Relaxed structures from a DFT study of an adlayer of SiH3 on Si-terminated tetragonal WSi2(112)

They can include metastable forms and reference structures, such as a clean host or a free molecule. Learned potentials proposed many of the starting structures, and made any amorphous part.

A slab (H21Si67W24), relaxed in rev-vdW-DF2 with the first 48 atoms held:
112
Lattice="12.8777 0 0 -3.2607 9.6582 0 0 0 25" pbc="T T F"
Si 3.079 3.092 6
Si 9.518 3.092 6
Si -0.154 6.311 6
Si 6.285 6.311 6
Si 3.051 9.531 6
Si 9.49 9.531 6
Si 5.51 2.3 6.67
Si 11.949 2.3 6.67
Si 2.276 5.519 6.67
Si 8.715 5.519 6.67
Si -0.957 8.739 6.67
Si 5.482 8.739 6.67
W 1.479 1.485 7.322
W 7.918 1.485 7.322
W 4.685 4.705 7.322
W 11.124 4.705 7.322
W 1.451 7.924 7.322
W 7.89 7.924 7.322
Si 3.887 0.671 7.973
Si 10.326 0.671 7.973
Si 0.654 3.89 7.973
Si 7.093 3.89 7.973
Si 3.86 7.109 7.973
Si 10.299 7.109 7.973
Si 3.085 3.098 8.643
Si 9.524 3.098 8.643
Si -0.148 6.317 8.643
Si 6.29 6.317 8.643
Si 3.057 9.537 8.643
Si 9.496 9.537 8.643
W 5.493 2.283 9.294
W 11.932 2.283 9.294
W 2.26 5.503 9.294
W 8.699 5.503 9.294
W -0.973 8.722 9.294
W 5.465 8.722 9.294
Si 1.462 1.468 9.946
Si 7.901 1.468 9.946
Si 4.668 4.688 9.946
Si 11.107 4.688 9.946
Si 1.435 7.907 9.946
Si 7.874 7.907 9.946
Si 3.893 0.676 10.616
Si 10.332 0.676 10.616
Si 0.66 3.896 10.616
Si 7.099 3.896 10.616
Si 3.866 7.115 10.616
Si 10.304 7.115 10.616
W 3.068 3.104 11.276
W 9.532 3.104 11.254
W -0.16 6.304 11.289
W 6.287 6.312 11.261
W 3.063 9.522 11.266
W 9.5 9.524 11.259
Si 5.522 2.283 11.894
Si 11.952 2.296 11.878
Si 2.263 5.521 11.899
Si 8.705 5.525 11.914
Si -0.974 8.737 11.914
Si 5.475 8.727 11.893
Si 4.714 4.694 12.674
Si 1.455 7.901 12.743
Si 7.891 1.439 12.754
Si 1.495 1.454 12.785
Si 11.095 4.682 12.766
Si 7.844 7.883 12.776
W 3.932 0.687 13.128
W 10.339 0.68 13.115
W 7.119 3.894 13.132
W 3.89 7.122 13.159
W 0.673 3.922 13.272
W 10.29 7.163 13.298
Si 9.487 2.972 13.845
Si 9.462 9.547 13.819
Si 3.149 2.981 13.867
Si 6.27 6.229 13.896
Si -0.186 6.26 13.879
Si 3.048 9.456 13.895
Si 5.753 2.175 14.521
Si 12.043 2.175 14.479
Si 8.973 5.247 14.535
Si 2.666 5.29 14.459
Si -0.53 8.544 14.528
Si 5.709 8.614 14.507
Si 0.903 3.931 15.76
Si 9.622 7.697 15.803
H 11.953 2.172 15.998
H 8.157 7.479 16.08
H -3.062 9.116 16.312
H 1.577 2.819 16.511
H 8.633 3.119 16.739
H 0.006 4.664 16.712
Si 9.128 4.538 16.807
H 10.346 6.885 16.841
Si -0.084 8.744 16.843
Si 5.549 2.42 16.873
H 4.362 5.469 16.864
Si 2.872 5.571 16.895
Si 5.707 8.704 16.873
H 1.374 9.091 16.851
H 2.448 6.986 17.076
H 6.027 3.788 17.233
H 9.977 0.051 17.331
H 4.116 2.303 17.29
H 10.553 4.49 17.259
H 4.354 9.128 17.35
H 2.426 0.228 17.444
H 6.023 7.375 17.48
H 6.359 1.418 17.628
H -0.28 7.512 17.668
H 8.307 5.277 17.814
H 2.388 4.759 18.057

A slab (H21Si67W24), relaxed in rev-vdW-DF2 with the first 48 atoms held:
112
Lattice="12.8777 0 0 -3.2607 9.6582 0 0 0 25" pbc="T T F"
Si 3.079 3.092 6
Si 9.518 3.092 6
Si -0.154 6.311 6
Si 6.285 6.311 6
Si 3.051 9.531 6
Si 9.49 9.531 6
Si 5.51 2.3 6.67
Si 11.949 2.3 6.67
Si 2.276 5.519 6.67
Si 8.715 5.519 6.67
Si -0.957 8.739 6.67
Si 5.482 8.739 6.67
W 1.479 1.485 7.322
W 7.918 1.485 7.322
W 4.685 4.705 7.322
W 11.124 4.705 7.322
W 1.451 7.924 7.322
W 7.89 7.924 7.322
Si 3.887 0.671 7.973
Si 10.326 0.671 7.973
Si 0.654 3.89 7.973
Si 7.093 3.89 7.973
Si 3.86 7.109 7.973
Si 10.299 7.109 7.973
Si 3.085 3.098 8.643
Si 9.524 3.098 8.643
Si -0.148 6.317 8.643
Si 6.29 6.317 8.643
Si 3.057 9.537 8.643
Si 9.496 9.537 8.643
W 5.493 2.283 9.294
W 11.932 2.283 9.294
W 2.26 5.503 9.294
W 8.699 5.503 9.294
W -0.973 8.722 9.294
W 5.465 8.722 9.294
Si 1.462 1.468 9.946
Si 7.901 1.468 9.946
Si 4.668 4.688 9.946
Si 11.107 4.688 9.946
Si 1.435 7.907 9.946
Si 7.874 7.907 9.946
Si 3.893 0.676 10.616
Si 10.332 0.676 10.616
Si 0.66 3.896 10.616
Si 7.099 3.896 10.616
Si 3.866 7.115 10.616
Si 10.304 7.115 10.616
W 3.088 3.078 11.247
W 9.528 3.096 11.262
W -0.141 6.325 11.255
W 6.293 6.319 11.257
W 3.039 9.546 11.279
W 9.501 9.537 11.258
Si 5.491 2.299 11.911
Si 11.946 2.296 11.895
Si 2.285 5.516 11.887
Si 8.721 5.518 11.892
Si -0.963 8.744 11.918
Si 5.486 8.733 11.891
Si 1.445 1.453 12.758
Si 7.905 1.464 12.755
Si 4.688 4.684 12.795
Si 11.098 4.675 12.779
Si 1.444 7.905 12.755
Si 7.871 7.897 12.792
W 10.337 0.689 13.138
W 0.678 3.902 13.134
W 7.13 3.917 13.131
W 3.888 7.133 13.136
W 10.323 7.119 13.132
W 3.887 0.722 13.306
Si 3.047 3.117 13.806
Si 9.507 3.039 13.882
Si -0.159 6.205 13.853
Si 6.273 6.254 13.879
Si 3.05 9.439 13.906
Si 9.467 9.473 13.878
Si 5.91 2.124 14.515
Si 12.085 2.226 14.511
Si 2.474 5.442 14.507
Si 8.841 5.484 14.512
Si -0.716 8.476 14.541
Si 5.636 8.673 14.51
Si 3.172 1.289 15.791
H 1.698 1.13 16.042
H 3.408 2.709 16.282
Si 6.4 2.124 16.833
H 7.877 2.383 16.846
Si 2.752 5.519 16.849
H -1.235 6.42 16.757
Si -0.786 7.851 16.839
H 3.862 0.482 16.852
Si 11.875 2.238 16.875
Si 8.711 5.538 16.879
Si 5.931 8.547 16.851
H 4.13 5.009 17.122
H 7.389 8.784 17.087
H 10.426 2.139 17.235
H 7.343 5.147 17.334
H 2.7 6.955 17.262
H -0.446 3.507 17.435
H 8.994 6.925 17.351
H 5.561 7.203 17.386
H 6.131 0.825 17.519
H -0.282 1.075 17.475
H 9.713 4.608 17.48
H 0.552 7.863 17.499
H 5.716 3.23 17.564
H 1.752 4.731 17.633
H 5.159 9.594 17.58
H -1.76 8.614 17.676

A slab (H21Si67W24), relaxed in rev-vdW-DF2 with the first 48 atoms held:
112
Lattice="12.8777 0 0 -3.2607 9.6582 0 0 0 25" pbc="T T F"
Si 3.079 3.092 6
Si 9.518 3.092 6
Si -0.154 6.311 6
Si 6.285 6.311 6
Si 3.051 9.531 6
Si 9.49 9.531 6
Si 5.51 2.3 6.67
Si 11.949 2.3 6.67
Si 2.276 5.519 6.67
Si 8.715 5.519 6.67
Si -0.957 8.739 6.67
Si 5.482 8.739 6.67
W 1.479 1.485 7.322
W 7.918 1.485 7.322
W 4.685 4.705 7.322
W 11.124 4.705 7.322
W 1.451 7.924 7.322
W 7.89 7.924 7.322
Si 3.887 0.671 7.973
Si 10.326 0.671 7.973
Si 0.654 3.89 7.973
Si 7.093 3.89 7.973
Si 3.86 7.109 7.973
Si 10.299 7.109 7.973
Si 3.085 3.098 8.643
Si 9.524 3.098 8.643
Si -0.148 6.317 8.643
Si 6.29 6.317 8.643
Si 3.057 9.537 8.643
Si 9.496 9.537 8.643
W 5.493 2.283 9.294
W 11.932 2.283 9.294
W 2.26 5.503 9.294
W 8.699 5.503 9.294
W -0.973 8.722 9.294
W 5.465 8.722 9.294
Si 1.462 1.468 9.946
Si 7.901 1.468 9.946
Si 4.668 4.688 9.946
Si 11.107 4.688 9.946
Si 1.435 7.907 9.946
Si 7.874 7.907 9.946
Si 3.893 0.676 10.616
Si 10.332 0.676 10.616
Si 0.66 3.896 10.616
Si 7.099 3.896 10.616
Si 3.866 7.115 10.616
Si 10.304 7.115 10.616
W 6.296 6.292 11.249
W 3.097 3.07 11.268
W 9.504 3.1 11.281
W -0.14 6.324 11.281
W 3.036 9.548 11.274
W 9.5 9.536 11.26
Si 5.5 2.302 11.921
Si 11.948 2.29 11.896
Si 2.284 5.505 11.896
Si 8.7 5.508 11.9
Si 5.493 8.727 11.894
Si -0.973 8.757 11.854
Si 7.924 1.46 12.735
Si 4.672 4.667 12.744
Si 11.098 4.676 12.746
Si 1.461 7.876 12.707
Si 1.443 1.451 12.77
Si 7.893 7.904 12.774
W 10.349 0.689 13.136
W 0.673 3.889 13.141
W 3.897 7.115 13.13
W 10.326 7.126 13.121
W 3.909 0.701 13.288
W 7.105 3.947 13.293
Si 3.033 3.087 13.845
Si 6.268 6.328 13.816
Si 9.532 3.002 13.91
Si -0.136 6.165 13.903
Si 3.07 9.364 13.868
Si 9.461 9.466 13.886
Si -0.737 8.45 14.324
Si 6.019 1.946 14.548
Si 12.109 2.223 14.519
Si 2.542 5.404 14.526
Si 9.084 5.364 14.506
Si 5.784 8.614 14.543
Si 3.204 0.701 15.695
Si 6.27 4.458 15.722
H -0.807 8.771 15.945
H 4.864 4.011 16.044
H 6.185 5.933 16.103
H 1.984 1.398 16.218
H -1.623 5.259 16.615
Si 6.595 1.415 16.805
H 7.138 3.94 16.827
Si 9.792 5.579 16.751
H 4.083 0.423 16.874
H 8.038 1.78 16.918
Si 11.983 2.1 16.882
Si 2.339 5.401 16.882
Si 6.162 8.45 16.883
H 3.213 9.579 16.919
H 7.534 7.87 17.006
H 9.686 7.015 17.152
H 12.332 0.712 17.324
H 10.59 2.41 17.329
H 1.038 6.045 17.256
H 2.36 4.006 17.421
H 9.467 0.153 17.488
H 0.043 3.062 17.534
H 3.451 6.178 17.503
H 5.188 7.614 17.644
H 9.207 4.716 17.822
H 5.826 2.02 17.932

A slab (H24Si68W24), relaxed in rev-vdW-DF2 with the first 48 atoms held:
116
Lattice="12.8777 0 0 -3.2607 9.6582 0 0 0 25" pbc="T T F"
Si 3.079 3.092 6
Si 9.518 3.092 6
Si -0.154 6.311 6
Si 6.285 6.311 6
Si 3.051 9.531 6
Si 9.49 9.531 6
Si 5.51 2.3 6.67
Si 11.949 2.3 6.67
Si 2.276 5.519 6.67
Si 8.715 5.519 6.67
Si -0.957 8.739 6.67
Si 5.482 8.739 6.67
W 1.479 1.485 7.322
W 7.918 1.485 7.322
W 4.685 4.705 7.322
W 11.124 4.705 7.322
W 1.451 7.924 7.322
W 7.89 7.924 7.322
Si 3.887 0.671 7.973
Si 10.326 0.671 7.973
Si 0.654 3.89 7.973
Si 7.093 3.89 7.973
Si 3.86 7.109 7.973
Si 10.299 7.109 7.973
Si 3.085 3.098 8.643
Si 9.524 3.098 8.643
Si -0.148 6.317 8.643
Si 6.29 6.317 8.643
Si 3.057 9.537 8.643
Si 9.496 9.537 8.643
W 5.493 2.283 9.294
W 11.932 2.283 9.294
W 2.26 5.503 9.294
W 8.699 5.503 9.294
W -0.973 8.722 9.294
W 5.465 8.722 9.294
Si 1.462 1.468 9.946
Si 7.901 1.468 9.946
Si 4.668 4.688 9.946
Si 11.107 4.688 9.946
Si 1.435 7.907 9.946
Si 7.874 7.907 9.946
Si 3.893 0.676 10.616
Si 10.332 0.676 10.616
Si 0.66 3.896 10.616
Si 7.099 3.896 10.616
Si 3.866 7.115 10.616
Si 10.304 7.115 10.616
W 3.095 3.085 11.25
W 9.527 3.094 11.259
W -0.14 6.322 11.252
W 6.271 6.326 11.276
W 3.043 9.522 11.259
W 9.503 9.532 11.263
Si 5.501 2.297 11.915
Si 11.951 2.294 11.891
Si 2.28 5.519 11.914
Si 8.724 5.513 11.895
Si -0.962 8.74 11.921
Si 5.47 8.731 11.912
Si 7.936 1.468 12.748
Si 1.429 7.884 12.741
Si 1.441 1.441 12.766
Si 4.697 4.679 12.767
Si 11.099 4.665 12.776
Si 7.883 7.898 12.756
W 10.36 0.693 13.126
W 0.675 3.892 13.116
W 7.137 3.921 13.126
W 10.318 7.115 13.132
W 3.901 0.705 13.281
W 3.868 7.154 13.299
Si 3.046 3.049 13.791
Si 3.046 9.51 13.804
Si 9.511 3.028 13.886
Si -0.164 6.185 13.854
Si 6.29 6.208 13.905
Si 9.479 9.464 13.892
Si 6.004 2.101 14.529
Si 12.097 2.226 14.504
Si 8.885 5.459 14.525
Si -0.689 8.451 14.538
Si 5.906 8.546 14.515
Si 2.526 5.261 14.563
Si 3.371 1.177 15.82
Si 3.203 7.718 15.788
H 1.72 7.644 16.015
H 1.901 1.115 16.142
H 3.751 2.541 16.348
H 3.512 9.117 16.28
H -1.416 6.437 16.704
H 4.063 0.266 16.785
Si 11.781 2.485 16.841
H 3.847 6.868 16.847
Si -1.069 7.893 16.83
Si 6.342 8.74 16.838
Si 6.433 2.296 16.851
H 7.92 2.488 16.859
H 1.537 3.486 16.886
Si 2.259 4.791 16.896
Si 8.618 5.55 16.883
H 7.813 9.028 16.855
H 10.382 2.096 17.188
H -0.924 3.932 17.168
H 7.193 5.265 17.215
H 5.786 3.547 17.337
H 8.885 0.251 17.419
H 8.936 6.923 17.36
H -2.255 8.63 17.364
H -0.142 1.663 17.646
H 3.556 4.62 17.617
H 9.497 4.573 17.591
H 1.41 5.778 17.625
H 6.069 7.528 17.665
H 6.083 1.168 17.76
H 0.054 8.004 17.806

A slab (H24Si68W24), relaxed in rev-vdW-DF2 with the first 48 atoms held:
116
Lattice="12.8777 0 0 -3.2607 9.6582 0 0 0 25" pbc="T T F"
Si 3.079 3.092 6
Si 9.518 3.092 6
Si -0.154 6.311 6
Si 6.285 6.311 6
Si 3.051 9.531 6
Si 9.49 9.531 6
Si 5.51 2.3 6.67
Si 11.949 2.3 6.67
Si 2.276 5.519 6.67
Si 8.715 5.519 6.67
Si -0.957 8.739 6.67
Si 5.482 8.739 6.67
W 1.479 1.485 7.322
W 7.918 1.485 7.322
W 4.685 4.705 7.322
W 11.124 4.705 7.322
W 1.451 7.924 7.322
W 7.89 7.924 7.322
Si 3.887 0.671 7.973
Si 10.326 0.671 7.973
Si 0.654 3.89 7.973
Si 7.093 3.89 7.973
Si 3.86 7.109 7.973
Si 10.299 7.109 7.973
Si 3.085 3.098 8.643
Si 9.524 3.098 8.643
Si -0.148 6.317 8.643
Si 6.29 6.317 8.643
Si 3.057 9.537 8.643
Si 9.496 9.537 8.643
W 5.493 2.283 9.294
W 11.932 2.283 9.294
W 2.26 5.503 9.294
W 8.699 5.503 9.294
W -0.973 8.722 9.294
W 5.465 8.722 9.294
Si 1.462 1.468 9.946
Si 7.901 1.468 9.946
Si 4.668 4.688 9.946
Si 11.107 4.688 9.946
Si 1.435 7.907 9.946
Si 7.874 7.907 9.946
Si 3.893 0.676 10.616
Si 10.332 0.676 10.616
Si 0.66 3.896 10.616
Si 7.099 3.896 10.616
Si 3.866 7.115 10.616
Si 10.304 7.115 10.616
W 3.089 3.077 11.246
W 6.295 6.295 11.24
W 9.511 3.097 11.272
W -0.141 6.323 11.257
W 9.501 9.534 11.253
W 3.041 9.55 11.269
Si 5.492 2.301 11.929
Si 11.951 2.291 11.897
Si 2.284 5.516 11.89
Si 8.71 5.51 11.911
Si -0.959 8.745 11.918
Si 5.496 8.728 11.894
Si 7.922 1.458 12.73
Si 4.682 4.68 12.731
Si 1.435 7.892 12.741
Si 1.443 1.447 12.771
Si 11.099 4.671 12.753
Si 7.902 7.902 12.774
W 10.355 0.687 13.137
W 0.671 3.905 13.135
W 3.897 7.121 13.123
W 10.34 7.123 13.134
W 3.898 0.726 13.296
W 7.114 3.942 13.263
Si 3.032 3.128 13.807
Si 6.271 6.328 13.816
Si 9.523 2.993 13.902
Si -0.152 6.199 13.863
Si 3.056 9.365 13.876
Si 9.476 9.453 13.877
Si 6.008 1.953 14.538
Si -0.717 2.182 14.524
Si 9.121 5.343 14.544
Si 2.487 5.449 14.513
Si -0.676 8.485 14.538
Si 5.77 8.619 14.541
Si 6.216 4.457 15.653
Si 3.181 1.327 15.758
H 4.825 3.993 15.953
H 6.074 5.948 15.981
H 1.779 0.909 16.122
H 3.123 2.791 16.179
H 4.075 0.746 16.806
Si 6.559 1.412 16.798
H 7.059 4.013 16.806
Si 9.562 4.932 16.843
H 8.024 1.693 16.874
Si 12.168 1.888 16.883
H 11.055 4.89 16.9
Si 2.355 5.692 16.866
Si -0.967 7.985 16.853
Si 6.143 8.397 16.881
H 3.097 9.587 16.918
H -0.53 6.564 16.958
H 7.497 7.772 17.005
H 2.093 7.149 17.096
H -2.438 8.048 17.112
H 12.453 0.445 17.155
H 9.069 3.603 17.297
H 9.468 0.083 17.52
H 10.83 2.203 17.461
H 0.325 2.735 17.547
H 1.259 4.885 17.479
H 3.651 5.345 17.52
H 5.131 7.563 17.597
H 9.059 5.991 17.767
H 5.866 2.083 17.937
H -0.255 8.757 17.912

A slab (H24Si68W24), relaxed in rev-vdW-DF2 with the first 48 atoms held:
116
Lattice="12.8777 0 0 -3.2607 9.6582 0 0 0 25" pbc="T T F"
Si 3.079 3.092 6
Si 9.518 3.092 6
Si -0.154 6.311 6
Si 6.285 6.311 6
Si 3.051 9.531 6
Si 9.49 9.531 6
Si 5.51 2.3 6.67
Si 11.949 2.3 6.67
Si 2.276 5.519 6.67
Si 8.715 5.519 6.67
Si -0.957 8.739 6.67
Si 5.482 8.739 6.67
W 1.479 1.485 7.322
W 7.918 1.485 7.322
W 4.685 4.705 7.322
W 11.124 4.705 7.322
W 1.451 7.924 7.322
W 7.89 7.924 7.322
Si 3.887 0.671 7.973
Si 10.326 0.671 7.973
Si 0.654 3.89 7.973
Si 7.093 3.89 7.973
Si 3.86 7.109 7.973
Si 10.299 7.109 7.973
Si 3.085 3.098 8.643
Si 9.524 3.098 8.643
Si -0.148 6.317 8.643
Si 6.29 6.317 8.643
Si 3.057 9.537 8.643
Si 9.496 9.537 8.643
W 5.493 2.283 9.294
W 11.932 2.283 9.294
W 2.26 5.503 9.294
W 8.699 5.503 9.294
W -0.973 8.722 9.294
W 5.465 8.722 9.294
Si 1.462 1.468 9.946
Si 7.901 1.468 9.946
Si 4.668 4.688 9.946
Si 11.107 4.688 9.946
Si 1.435 7.907 9.946
Si 7.874 7.907 9.946
Si 3.893 0.676 10.616
Si 10.332 0.676 10.616
Si 0.66 3.896 10.616
Si 7.099 3.896 10.616
Si 3.866 7.115 10.616
Si 10.304 7.115 10.616
W -0.162 6.301 11.249
W 3.066 3.103 11.271
W 9.531 3.105 11.264
W 6.297 6.314 11.26
W 3.06 9.531 11.255
W 9.504 9.528 11.25
Si 5.518 2.291 11.888
Si 11.95 2.304 11.919
Si 2.266 5.506 11.917
Si 8.716 5.523 11.916
Si -0.966 8.738 11.92
Si 5.484 8.734 11.895
Si 1.473 7.9 12.728
Si 1.492 1.46 12.767
Si 7.886 1.453 12.791
Si 4.673 4.675 12.75
Si 11.094 4.665 12.758
Si 7.848 7.889 12.764
W 3.94 0.696 13.129
W 10.335 0.681 13.128
W 7.104 3.902 13.125
W 3.898 7.128 13.133
W 0.667 3.934 13.296
W 10.316 7.15 13.267
Si -0.162 6.285 13.784
Si 9.445 9.501 13.789
Si 3.085 2.981 13.9
Si 9.498 3.007 13.878
Si 6.275 6.249 13.878
Si 3.049 9.455 13.878
Si 5.715 2.206 14.514
Si 2.739 5.309 14.54
Si 8.855 5.359 14.536
Si -0.39 8.515 14.541
Si 5.625 8.683 14.527
Si -0.69 2.063 14.571
Si 0.003 4.538 15.786
Si 9.895 7.682 15.804
H -1.478 4.465 16.033
H 8.425 7.755 16.113
H 0.327 5.941 16.264
H -2.477 8.999 16.357
H 10.5 6.673 16.735
Si 6.176 1.868 16.816
H 0.658 3.702 16.848
H 6.971 4.518 16.792
Si 3.27 4.96 16.829
H 11.272 0.281 16.928
Si 11.996 1.586 16.908
H 7.658 2.013 16.911
Si 8.398 4.958 16.855
H 4.741 5.234 16.868
H 1.587 8.216 16.86
Si 5.401 8.439 16.883
Si 0.135 8.578 16.85
H 5.837 0.475 17.212
H 3.039 3.532 17.213
H 4.01 7.969 17.163
H 3.234 0.35 17.261
H 9.248 3.808 17.285
H 6.359 7.4 17.368
H 8.903 0.049 17.628
H 0.449 1.416 17.567
H 11.181 2.572 17.676
H 5.512 2.813 17.759
H 2.581 5.86 17.8
H -0.585 7.701 17.815
H 8.479 6.024 17.893

A slab (H24Si68W24), relaxed in rev-vdW-DF2 with the first 48 atoms held:
116
Lattice="12.8777 0 0 -3.2607 9.6582 0 0 0 25" pbc="T T F"
Si 3.079 3.092 6
Si 9.518 3.092 6
Si -0.154 6.311 6
Si 6.285 6.311 6
Si 3.051 9.531 6
Si 9.49 9.531 6
Si 5.51 2.3 6.67
Si 11.949 2.3 6.67
Si 2.276 5.519 6.67
Si 8.715 5.519 6.67
Si -0.957 8.739 6.67
Si 5.482 8.739 6.67
W 1.479 1.485 7.322
W 7.918 1.485 7.322
W 4.685 4.705 7.322
W 11.124 4.705 7.322
W 1.451 7.924 7.322
W 7.89 7.924 7.322
Si 3.887 0.671 7.973
Si 10.326 0.671 7.973
Si 0.654 3.89 7.973
Si 7.093 3.89 7.973
Si 3.86 7.109 7.973
Si 10.299 7.109 7.973
Si 3.085 3.098 8.643
Si 9.524 3.098 8.643
Si -0.148 6.317 8.643
Si 6.29 6.317 8.643
Si 3.057 9.537 8.643
Si 9.496 9.537 8.643
W 5.493 2.283 9.294
W 11.932 2.283 9.294
W 2.26 5.503 9.294
W 8.699 5.503 9.294
W -0.973 8.722 9.294
W 5.465 8.722 9.294
Si 1.462 1.468 9.946
Si 7.901 1.468 9.946
Si 4.668 4.688 9.946
Si 11.107 4.688 9.946
Si 1.435 7.907 9.946
Si 7.874 7.907 9.946
Si 3.893 0.676 10.616
Si 10.332 0.676 10.616
Si 0.66 3.896 10.616
Si 7.099 3.896 10.616
Si 3.866 7.115 10.616
Si 10.304 7.115 10.616
W -0.142 6.295 11.249
W 6.297 6.295 11.249
W 3.07 3.101 11.272
W 9.508 3.101 11.272
W 3.062 9.543 11.252
W 9.501 9.543 11.252
Si 5.508 2.301 11.915
Si 11.947 2.301 11.915
Si 2.262 5.513 11.916
Si 8.701 5.513 11.916
Si -0.943 8.734 11.889
Si 5.495 8.734 11.889
Si 4.658 4.67 12.741
Si 11.097 4.67 12.742
Si 1.475 1.458 12.757
Si 7.914 1.458 12.757
Si 1.455 7.898 12.766
Si 7.894 7.898 12.766
W 3.917 0.686 13.129
W 10.356 0.686 13.129
W 3.902 7.129 13.123
W 10.341 7.129 13.123
W 0.652 3.932 13.282
W 7.091 3.932 13.282
Si -0.169 6.336 13.825
Si 6.269 6.336 13.825
Si 3.071 2.998 13.906
Si 9.51 2.998 13.906
Si 3.051 9.41 13.855
Si 9.49 9.41 13.855
Si -0.652 2.02 14.534
Si 5.787 2.02 14.534
Si 2.692 5.335 14.537
Si 9.13 5.335 14.537
Si -0.749 8.668 14.518
Si 5.69 8.668 14.517
Si -0.083 4.484 15.718
Si 6.356 4.485 15.718
H 4.923 4.142 16.008
H 11.362 4.142 16.008
H -0.077 5.956 16.116
H 6.362 5.956 16.116
H 5.327 0.007 16.805
H 11.764 0.008 16.805
H 0.713 3.854 16.822
H 7.154 3.855 16.822
Si 5.677 1.464 16.851
Si 12.116 1.464 16.851
Si 2.912 5.498 16.917
Si 9.352 5.5 16.916
Si -0.835 8.847 16.883
Si 5.604 8.846 16.883
H 10.647 6.195 17.149
H 2.712 0.619 17.196
H 9.15 0.618 17.196
H 4.208 6.192 17.151
H -2.177 8.499 17.429
H 4.262 8.498 17.428
H 1.842 6.34 17.532
H 8.281 6.342 17.53
H 0.202 7.989 17.531
H 6.641 7.989 17.532
H 0.536 1.606 17.573
H 6.974 1.607 17.576
H 4.616 2.196 17.604
H 11.056 2.196 17.605
H 2.949 4.161 17.584
H 9.389 4.163 17.585

A slab (H27Si69W24), relaxed in rev-vdW-DF2 with the first 48 atoms held:
120
Lattice="12.8777 0 0 -3.2607 9.6582 0 0 0 25" pbc="T T F"
Si 3.079 3.092 6
Si 9.518 3.092 6
Si -0.154 6.311 6
Si 6.285 6.311 6
Si 3.051 9.531 6
Si 9.49 9.531 6
Si 5.51 2.3 6.67
Si 11.949 2.3 6.67
Si 2.276 5.519 6.67
Si 8.715 5.519 6.67
Si -0.957 8.739 6.67
Si 5.482 8.739 6.67
W 1.479 1.485 7.322
W 7.918 1.485 7.322
W 4.685 4.705 7.322
W 11.124 4.705 7.322
W 1.451 7.924 7.322
W 7.89 7.924 7.322
Si 3.887 0.671 7.973
Si 10.326 0.671 7.973
Si 0.654 3.89 7.973
Si 7.093 3.89 7.973
Si 3.86 7.109 7.973
Si 10.299 7.109 7.973
Si 3.085 3.098 8.643
Si 9.524 3.098 8.643
Si -0.148 6.317 8.643
Si 6.29 6.317 8.643
Si 3.057 9.537 8.643
Si 9.496 9.537 8.643
W 5.493 2.283 9.294
W 11.932 2.283 9.294
W 2.26 5.503 9.294
W 8.699 5.503 9.294
W -0.973 8.722 9.294
W 5.465 8.722 9.294
Si 1.462 1.468 9.946
Si 7.901 1.468 9.946
Si 4.668 4.688 9.946
Si 11.107 4.688 9.946
Si 1.435 7.907 9.946
Si 7.874 7.907 9.946
Si 3.893 0.676 10.616
Si 10.332 0.676 10.616
Si 0.66 3.896 10.616
Si 7.099 3.896 10.616
Si 3.866 7.115 10.616
Si 10.304 7.115 10.616
W 3.09 3.074 11.241
W 6.296 6.293 11.241
W 9.501 9.513 11.241
W 9.512 3.106 11.273
W -0.16 6.325 11.273
W 3.045 9.545 11.273
Si 5.502 2.3 11.924
Si 11.955 2.287 11.91
Si 2.283 5.506 11.91
Si 8.708 5.519 11.924
Si -0.965 8.739 11.924
Si 5.489 8.725 11.91
Si 1.481 1.457 12.727
Si 7.912 1.454 12.721
Si 4.687 4.676 12.727
Si 11.117 4.673 12.721
Si 1.445 7.893 12.72
Si 7.892 7.896 12.727
W 10.353 0.673 13.134
W 0.681 3.893 13.134
W 3.887 7.112 13.134
W 3.918 0.724 13.255
W 7.124 3.944 13.255
W 10.329 7.164 13.255
Si 3.048 3.119 13.812
Si 6.254 6.338 13.811
Si 9.459 9.558 13.811
Si 9.534 2.931 13.888
Si -0.139 6.15 13.887
Si 3.068 9.369 13.888
Si 5.979 1.973 14.535
Si 9.184 5.193 14.536
Si -0.487 8.411 14.534
Si -0.626 2.178 14.588
Si 2.58 5.397 14.589
Si 5.785 8.616 14.589
Si 3.069 1.259 15.645
Si 6.275 4.481 15.645
Si 9.482 7.702 15.646
H 1.664 0.829 15.916
H 4.87 4.054 15.915
H 8.076 7.276 15.916
H 2.971 2.739 16.018
H 6.182 5.961 16.02
H 9.389 9.181 16.022
H 3.895 0.758 16.789
Si 6.382 1.521 16.845
H 7.099 3.976 16.789
Si 9.584 4.742 16.847
H 10.306 7.197 16.79
Si -0.08 7.955 16.843
H 6.165 0.046 16.973
Si 12.04 1.839 16.963
H 9.364 3.268 16.975
Si 2.369 5.053 16.964
H -0.299 6.48 16.968
Si 5.574 8.275 16.964
H 7.827 1.8 17.066
H 11.03 5.019 17.069
H 1.367 8.233 17.059
H 10.811 1.022 17.203
H 1.14 4.237 17.204
H 4.344 7.461 17.204
H 0.339 1.149 17.567
H 3.545 4.359 17.566
H 6.749 7.582 17.567
H -0.967 3.14 17.672
H 2.242 6.352 17.678
H 5.448 9.576 17.675
H 5.572 2.221 17.885
H 8.775 5.444 17.887
H -0.887 8.656 17.886
